Relaxed structures from a DFT study of CO2 adsorbed on bare cubic TaN(100), distorted

They can include metastable forms and reference structures, such as a clean host or a free molecule. Learned potentials proposed many of the starting structures, and made any amorphous part.

A slab (1 C, 48 N, 2 O and 48 Ta atoms), relaxed in r2SCAN+rVV10 with the first 32 atoms held:
99
Lattice="12.4087 0 0 0 12.4087 0 0 0 22" pbc="T T F"
N 0 0 5
N 3.102 0 5
N 6.204 0 5
N 9.306 0 5
Ta 1.551 1.551 5
Ta 4.653 1.551 5
Ta 7.755 1.551 5
Ta 10.858 1.551 5
N 0 3.102 5
N 3.102 3.102 5
N 6.204 3.102 5
N 9.306 3.102 5
Ta 1.551 4.653 5
Ta 4.653 4.653 5
Ta 7.755 4.653 5
Ta 10.858 4.653 5
N 0 6.204 5
N 3.102 6.204 5
N 6.204 6.204 5
N 9.306 6.204 5
Ta 1.551 7.755 5
Ta 4.653 7.755 5
Ta 7.755 7.755 5
Ta 10.858 7.755 5
N 0 9.306 5
N 3.102 9.306 5
N 6.204 9.306 5
N 9.306 9.306 5
Ta 1.551 10.858 5
Ta 4.653 10.858 5
Ta 7.755 10.858 5
Ta 10.858 10.858 5
Ta 2.913 0.026 7.146
N 4.668 1.391 7.122
N 10.834 1.353 7.125
N 1.564 1.746 7.102
N 7.791 1.691 7.096
Ta 3.294 3.102 7.12
Ta 9.466 3.102 7.112
N 1.564 4.458 7.102
N 7.791 4.513 7.096
N 4.668 4.813 7.122
N 10.834 4.851 7.125
Ta 2.912 6.178 7.146
Ta 9.129 6.232 7.133
N 4.615 7.551 7.115
N 1.609 7.916 7.111
N 7.769 7.961 7.103
Ta 9.487 9.307 7.12
N 1.609 10.697 7.111
N 7.769 10.652 7.103
N 4.615 11.061 7.115
Ta 9.129 12.38 7.133
Ta 6.341 0.01 7.215
Ta 12.296 3.102 7.213
Ta 0.135 6.217 7.2
Ta 6.341 6.194 7.215
N 10.854 7.586 7.154
Ta 3.284 9.306 7.162
Ta 6.063 9.306 7.223
Ta 12.333 9.306 7.221
N 10.854 11.027 7.154
Ta 0.135 12.396 7.201
Ta 6.163 3.102 7.342
Ta 1.45 1.587 9.201
Ta 10.993 1.639 9.215
Ta 1.45 4.616 9.201
Ta 10.993 4.565 9.215
Ta 7.661 7.679 9.191
Ta 1.448 7.841 9.226
Ta 4.725 7.808 9.202
Ta 1.448 10.772 9.226
Ta 4.725 10.805 9.202
Ta 7.66 10.933 9.191
N 9.301 0.001 9.316
Ta 4.708 1.642 9.335
Ta 4.708 4.563 9.335
N 3.071 6.207 9.329
N 9.301 6.203 9.316
Ta 11.001 7.871 9.251
Ta 11.001 10.742 9.251
N 3.071 12.405 9.329
Ta 7.716 1.62 9.415
N 3.038 3.102 9.368
N 9.392 3.102 9.357
Ta 7.717 4.584 9.415
N 9.318 9.306 9.355
N 6.129 0.021 9.537
N 6.129 6.183 9.537
N 3.128 9.306 9.462
N 12.386 6.218 9.564
N 6.262 9.306 9.643
N 12.386 12.394 9.565
N 0.042 3.102 9.814
N 0.02 9.306 9.957
N 5.442 3.102 10.628
C 6.823 3.102 10.913
O 7.4 1.935 11.341
O 7.4 4.269 11.341

A slab (1 C, 48 N, 2 O and 48 Ta atoms), relaxed in r2SCAN+rVV10 with the first 32 atoms held:
99
Lattice="12.4087 0 0 0 12.4087 0 0 0 22" pbc="T T F"
N 0 0 5
N 3.102 0 5
N 6.204 0 5
N 9.306 0 5
Ta 1.551 1.551 5
Ta 4.653 1.551 5
Ta 7.755 1.551 5
Ta 10.858 1.551 5
N 0 3.102 5
N 3.102 3.102 5
N 6.204 3.102 5
N 9.306 3.102 5
Ta 1.551 4.653 5
Ta 4.653 4.653 5
Ta 7.755 4.653 5
Ta 10.858 4.653 5
N 0 6.204 5
N 3.102 6.204 5
N 6.204 6.204 5
N 9.306 6.204 5
Ta 1.551 7.755 5
Ta 4.653 7.755 5
Ta 7.755 7.755 5
Ta 10.858 7.755 5
N 0 9.306 5
N 3.102 9.306 5
N 6.204 9.306 5
N 9.306 9.306 5
Ta 1.551 10.858 5
Ta 4.653 10.858 5
Ta 7.755 10.858 5
Ta 10.858 10.858 5
N 4.794 1.366 7.106
N 10.931 1.36 7.119
N 1.5 1.723 7.133
N 7.748 1.756 7.113
Ta 12.25 3.121 7.149
N 1.587 4.42 7.086
N 7.79 4.48 7.124
N 4.549 4.803 7.091
N 10.838 4.848 7.098
Ta 0.171 6.172 7.129
N 4.593 7.559 7.064
N 10.894 7.562 7.109
N 1.52 7.942 7.116
N 7.738 7.912 7.109
Ta 6.019 9.25 7.15
Ta 12.247 9.325 7.122
N 7.757 10.642 7.115
N 4.746 11.012 7.11
N 10.888 11.048 7.13
Ta 0.207 12.388 7.117
Ta 6.447 12.395 7.138
Ta 9.213 0 7.203
Ta 3.261 3.02 7.155
Ta 9.461 3.099 7.211
Ta 6.039 3.155 7.163
Ta 2.925 6.186 7.237
Ta 9.129 6.205 7.232
Ta 3.247 9.309 7.205
Ta 9.44 9.296 7.215
N 1.556 10.667 7.151
Ta 3.067 12.401 7.195
Ta 6.293 6.181 7.252
Ta 1.68 1.426 9.225
Ta 4.528 1.433 9.218
Ta 7.844 1.501 9.2
Ta 10.763 1.574 9.198
Ta 10.774 4.56 9.193
Ta 1.61 4.724 9.181
Ta 1.672 7.683 9.206
Ta 4.655 7.789 9.227
Ta 10.767 7.818 9.199
Ta 10.779 10.816 9.215
Ta 4.528 10.947 9.235
Ta 7.836 10.881 9.206
Ta 1.692 10.974 9.245
Ta 7.733 4.63 9.311
Ta 4.76 4.668 9.299
Ta 7.892 7.802 9.302
N 12.395 9.304 9.349
N 6.218 9.395 9.325
N 6.209 2.949 9.354
N 0.005 3.084 9.382
N 3.109 3.127 9.436
N 0.01 6.213 9.386
N 0.012 12.402 9.366
N 6.239 12.391 9.396
N 3.157 6.157 9.526
N 9.357 6.165 9.516
N 9.249 3.106 9.622
N 3.044 9.33 9.567
N 9.306 9.357 9.697
N 9.36 12.401 9.666
N 3.115 0.001 9.974
N 6.227 5.318 10.655
C 6.214 6.627 11.016
O 5.107 7.288 11.207
O 7.339 7.281 11.199

A slab (1 C, 48 N, 2 O and 48 Ta atoms), relaxed in r2SCAN+rVV10 with the first 32 atoms held:
99
Lattice="12.4087 0 0 0 12.4087 0 0 0 22" pbc="T T F"
N 0 0 5
N 3.102 0 5
N 6.204 0 5
N 9.306 0 5
Ta 1.551 1.551 5
Ta 4.653 1.551 5
Ta 7.755 1.551 5
Ta 10.858 1.551 5
N 0 3.102 5
N 3.102 3.102 5
N 6.204 3.102 5
N 9.306 3.102 5
Ta 1.551 4.653 5
Ta 4.653 4.653 5
Ta 7.755 4.653 5
Ta 10.858 4.653 5
N 0 6.204 5
N 3.102 6.204 5
N 6.204 6.204 5
N 9.306 6.204 5
Ta 1.551 7.755 5
Ta 4.653 7.755 5
Ta 7.755 7.755 5
Ta 10.858 7.755 5
N 0 9.306 5
N 3.102 9.306 5
N 6.204 9.306 5
N 9.306 9.306 5
Ta 1.551 10.858 5
Ta 4.653 10.858 5
Ta 7.755 10.858 5
Ta 10.858 10.858 5
N 4.616 1.321 7.098
N 10.811 1.462 7.136
N 1.599 1.731 7.1
N 7.802 1.733 7.137
Ta 9.389 3.234 7.127
N 1.606 4.468 7.103
N 7.628 4.536 7.102
N 4.623 4.808 7.104
N 10.979 4.812 7.136
Ta 9.238 6.073 7.139
Ta 2.915 6.209 7.134
N 4.624 7.589 7.1
N 10.85 7.572 7.131
N 7.788 7.814 7.109
N 1.62 7.97 7.101
Ta 9.468 9.312 7.1
N 1.589 10.69 7.101
N 7.781 10.667 7.145
N 4.641 11.048 7.1
N 10.86 11.043 7.148
Ta 9.171 12.399 7.117
Ta 0.156 0.022 7.193
Ta 2.891 0.006 7.165
Ta 3.328 3.075 7.154
Ta 6.029 3.086 7.167
Ta 0.193 6.221 7.185
Ta 3.337 9.317 7.152
Ta 6.067 9.277 7.177
Ta 12.329 9.313 7.22
Ta 6.321 12.405 7.24
Ta 12.348 3.109 7.26
Ta 6.225 6.203 7.403
Ta 4.77 1.502 9.206
Ta 7.645 1.451 9.222
Ta 1.425 1.639 9.223
Ta 10.978 1.681 9.233
Ta 1.436 4.582 9.22
Ta 10.983 4.562 9.243
Ta 1.436 7.851 9.211
Ta 11.005 7.864 9.227
Ta 10.996 10.738 9.24
Ta 1.435 10.778 9.219
Ta 4.779 10.892 9.208
Ta 7.658 10.971 9.227
N 3.131 3.094 9.348
Ta 7.732 4.768 9.322
N 3.024 6.209 9.322
N 9.428 6.224 9.34
Ta 7.721 7.634 9.328
N 3.134 9.318 9.35
N 9.345 9.312 9.343
N 9.309 0.003 9.356
N 9.315 3.088 9.369
Ta 4.72 4.75 9.44
Ta 4.722 7.651 9.436
N 3.086 12.401 9.352
N 12.375 0.01 9.523
N 6.258 3.106 9.471
N 0.001 6.211 9.531
N 6.283 9.293 9.473
N 6.175 12.405 9.833
N 0.025 3.109 9.906
N 0.032 9.315 9.92
N 7.001 6.207 10.645
C 5.619 6.204 10.931
O 5.049 5.031 11.362
O 5.043 7.373 11.361

A slab (1 C, 48 N, 2 O and 48 Ta atoms), relaxed in rev-vdW-DF2 with the first 32 atoms held:
99
Lattice="12.4534 0 0 0 12.4534 0 0 0 22.0792" pbc="T T F"
N 0 0 5.018
N 3.113 0 5.018
N 6.226 0 5.018
N 9.339 0 5.018
Ta 1.557 1.557 5.018
Ta 4.67 1.557 5.018
Ta 7.783 1.557 5.018
Ta 10.897 1.557 5.018
N 0 3.113 5.018
N 3.113 3.113 5.018
N 6.226 3.113 5.018
N 9.339 3.113 5.018
Ta 1.557 4.67 5.018
Ta 4.67 4.67 5.018
Ta 7.783 4.67 5.018
Ta 10.897 4.67 5.018
N 0 6.226 5.018
N 3.113 6.226 5.018
N 6.226 6.226 5.018
N 9.339 6.226 5.018
Ta 1.557 7.783 5.018
Ta 4.67 7.783 5.018
Ta 7.783 7.783 5.018
Ta 10.897 7.783 5.018
N 0 9.339 5.018
N 3.113 9.339 5.018
N 6.226 9.339 5.018
N 9.339 9.339 5.018
Ta 1.557 10.897 5.018
Ta 4.67 10.897 5.018
Ta 7.783 10.897 5.018
Ta 10.897 10.897 5.018
N 4.66 1.362 7.142
N 1.578 1.728 7.148
N 1.593 4.48 7.141
N 7.769 4.529 7.141
N 4.643 4.822 7.129
N 4.643 7.632 7.129
N 7.769 7.924 7.142
N 1.593 7.973 7.141
N 1.578 10.725 7.147
N 4.66 11.091 7.141
Ta 0.138 0 7.237
Ta 2.939 0 7.184
Ta 9.205 0 7.17
N 10.887 1.398 7.166
N 7.812 1.73 7.163
Ta 3.31 3.096 7.172
Ta 6.093 3.125 7.217
Ta 9.485 3.13 7.154
N 10.911 4.844 7.159
Ta 0.148 6.227 7.233
Ta 2.949 6.227 7.161
Ta 9.206 6.227 7.167
N 10.911 7.609 7.158
Ta 6.093 9.329 7.217
Ta 9.484 9.322 7.154
Ta 3.31 9.357 7.172
N 7.811 10.723 7.162
N 10.887 11.055 7.166
Ta 6.352 0 7.268
Ta 12.357 3.111 7.258
Ta 12.356 9.342 7.257
Ta 6.276 6.227 7.37
Ta 1.46 4.651 9.249
Ta 1.46 7.802 9.249
Ta 7.705 1.485 9.261
Ta 1.469 1.564 9.261
Ta 4.762 1.561 9.251
Ta 10.998 1.631 9.27
Ta 10.995 4.603 9.263
Ta 10.995 7.851 9.263
Ta 10.999 10.823 9.27
Ta 1.469 10.889 9.261
Ta 4.763 10.891 9.251
Ta 7.707 10.97 9.26
N 3.095 0 9.431
N 9.349 0 9.428
N 3.136 3.108 9.389
N 9.359 3.1 9.41
Ta 4.718 4.74 9.448
Ta 7.763 4.763 9.355
N 3.029 6.226 9.389
N 9.438 6.227 9.397
Ta 4.717 7.711 9.447
Ta 7.761 7.691 9.355
N 3.136 9.346 9.39
N 9.359 9.353 9.409
N 6.285 3.122 9.524
N 6.285 9.331 9.524
N 12.426 0 9.632
N 12.435 6.227 9.617
N 6.193 -0.001 9.74
N 0.04 3.11 9.767
N 0.04 9.344 9.767
N 7.003 6.226 10.637
C 5.624 6.226 10.945
O 5.052 5.052 11.382
O 5.051 7.4 11.382

A slab (1 C, 48 N, 2 O and 48 Ta atoms), relaxed in vdW-DF2 with the first 32 atoms held:
99
Lattice="12.7711 0 0 0 12.7711 0 0 0 22.6424" pbc="T T F"
N 0 0 5.146
N 3.193 0 5.146
N 6.385 0 5.146
N 9.578 0 5.146
Ta 1.596 1.596 5.146
Ta 4.789 1.596 5.146
Ta 7.981 1.596 5.146
Ta 11.175 1.596 5.146
N 0 3.193 5.146
N 3.193 3.193 5.146
N 6.385 3.193 5.146
N 9.578 3.193 5.146
Ta 1.596 4.789 5.146
Ta 4.789 4.789 5.146
Ta 7.981 4.789 5.146
Ta 11.175 4.789 5.146
N 0 6.385 5.146
N 3.193 6.385 5.146
N 6.385 6.385 5.146
N 9.578 6.385 5.146
Ta 1.596 7.981 5.146
Ta 4.789 7.981 5.146
Ta 7.981 7.981 5.146
Ta 11.175 7.981 5.146
N 0 9.578 5.146
N 3.193 9.578 5.146
N 6.385 9.578 5.146
N 9.578 9.578 5.146
Ta 1.596 11.175 5.146
Ta 4.789 11.175 5.146
Ta 7.981 11.175 5.146
Ta 11.175 11.175 5.146
N 4.736 1.386 7.324
N 1.658 1.802 7.323
Ta 9.631 3.364 7.334
N 1.648 4.634 7.335
N 7.833 4.7 7.303
N 4.765 4.945 7.318
Ta 2.989 6.402 7.344
N 4.761 7.79 7.309
N 11.131 7.894 7.337
N 8.012 8.024 7.308
N 1.671 8.194 7.323
Ta 9.654 9.718 7.322
N 1.653 11.018 7.334
N 4.757 11.35 7.332
Ta 9.525 12.646 7.339
Ta 0.199 0.038 7.411
Ta 2.958 0.02 7.381
N 11.132 1.529 7.356
N 8.049 1.698 7.357
Ta 3.441 3.176 7.368
Ta 6.199 3.166 7.377
N 11.307 4.935 7.383
Ta 9.533 6.21 7.355
Ta 0.201 6.428 7.396
Ta 6.207 9.538 7.388
Ta 3.453 9.572 7.37
N 7.902 11.027 7.391
N 11.277 11.335 7.395
Ta 12.736 3.209 7.521
Ta 12.737 9.596 7.503
Ta 6.446 12.768 7.521
Ta 6.385 6.386 7.679
Ta 4.959 1.478 9.548
Ta 7.856 1.461 9.536
Ta 1.452 1.726 9.547
Ta 11.317 1.756 9.539
Ta 1.451 4.691 9.545
Ta 1.439 8.11 9.537
Ta 11.324 8.125 9.523
Ta 4.955 11.271 9.547
N 9.574 0.009 9.606
N 3.207 3.207 9.58
N 9.616 3.191 9.605
Ta 11.333 4.671 9.572
Ta 7.941 4.939 9.642
N 3.133 6.389 9.567
N 9.678 6.419 9.575
Ta 7.918 7.855 9.634
N 3.203 9.585 9.585
N 9.628 9.591 9.596
Ta 11.338 11.036 9.575
Ta 1.461 11.068 9.551
Ta 7.856 11.329 9.573
N 3.205 12.77 9.589
N 6.447 3.187 9.717
N 6.463 9.573 9.733
N 12.744 0.019 9.785
Ta 4.861 4.903 9.767
N 12.763 6.403 9.779
Ta 4.843 7.856 9.765
N 6.38 0.003 10.283
N 0.027 3.197 10.285
N 0.027 9.588 10.289
N 7.201 6.405 10.982
C 5.809 6.391 11.276
O 5.234 5.19 11.716
O 5.211 7.577 11.719

A slab (48 N and 48 Ta atoms), relaxed in vdW-DF2 with the first 32 atoms held:
96
Lattice="12.7711 0 0 0 12.7711 0 0 0 22.6424" pbc="T T F"
N 0 0 5.146
N 3.193 0 5.146
N 6.385 0 5.146
N 9.578 0 5.146
Ta 1.596 1.596 5.146
Ta 4.789 1.596 5.146
Ta 7.981 1.596 5.146
Ta 11.175 1.596 5.146
N 0 3.193 5.146
N 3.193 3.193 5.146
N 6.385 3.193 5.146
N 9.578 3.193 5.146
Ta 1.596 4.789 5.146
Ta 4.789 4.789 5.146
Ta 7.981 4.789 5.146
Ta 11.175 4.789 5.146
N 0 6.385 5.146
N 3.193 6.385 5.146
N 6.385 6.385 5.146
N 9.578 6.385 5.146
Ta 1.596 7.981 5.146
Ta 4.789 7.981 5.146
Ta 7.981 7.981 5.146
Ta 11.175 7.981 5.146
N 0 9.578 5.146
N 3.193 9.578 5.146
N 6.385 9.578 5.146
N 9.578 9.578 5.146
Ta 1.596 11.175 5.146
Ta 4.789 11.175 5.146
Ta 7.981 11.175 5.146
Ta 11.175 11.175 5.146
N 4.837 7.761 7.246
N 4.688 1.372 7.309
N 1.624 1.78 7.314
Ta 9.721 3.316 7.312
N 1.672 4.625 7.317
N 7.913 4.618 7.33
N 4.762 4.912 7.332
N 8.002 8.064 7.302
N 1.614 8.183 7.332
Ta 9.709 9.587 7.322
N 1.65 10.983 7.341
N 4.686 11.346 7.34
Ta 9.393 12.743 7.33
Ta 0.126 0.009 7.392
N 11.111 1.49 7.352
N 8.067 1.779 7.369
Ta 6.214 3.15 7.379
Ta 3.427 3.189 7.372
N 11.28 4.986 7.45
Ta 9.513 6.296 7.356
Ta 0.225 6.403 7.438
Ta 3.023 6.394 7.386
N 11.181 7.821 7.352
Ta 3.368 9.539 7.397
Ta 6.248 9.548 7.397
N 7.974 10.973 7.394
N 11.134 11.372 7.395
Ta 2.921 12.764 7.366
Ta 12.714 3.225 7.501
Ta 12.686 9.613 7.485
Ta 6.436 12.76 7.456
Ta 6.479 6.334 7.575
Ta 4.63 8.18 9.393
Ta 7.807 1.401 9.536
Ta 4.892 1.52 9.507
Ta 1.45 1.704 9.522
Ta 11.334 1.785 9.54
Ta 1.55 4.663 9.536
Ta 8.079 4.778 9.542
Ta 11.263 8.149 9.531
Ta 4.885 11.312 9.531
N 3.143 0.009 9.593
N 3.163 3.103 9.574
N 9.686 3.209 9.637
Ta 11.414 4.709 9.602
N 3.369 6.373 9.628
N 9.62 6.461 9.612
Ta 1.397 8.155 9.565
N 9.623 9.627 9.599
Ta 1.434 11.118 9.554
Ta 11.289 11.058 9.557
Ta 7.79 11.252 9.555
N 9.481 12.757 9.585
N 6.39 3.198 9.728
N 12.689 0.024 9.803
Ta 5.297 5.155 9.841
N 0.021 6.428 9.817
Ta 7.712 7.581 9.768
N 6.395 9.492 9.785
N 3.118 9.707 9.761
N 6.337 0.004 10.268
N 0.067 3.206 10.287
N 12.739 9.619 10.288
N 6.837 6.055 10.803
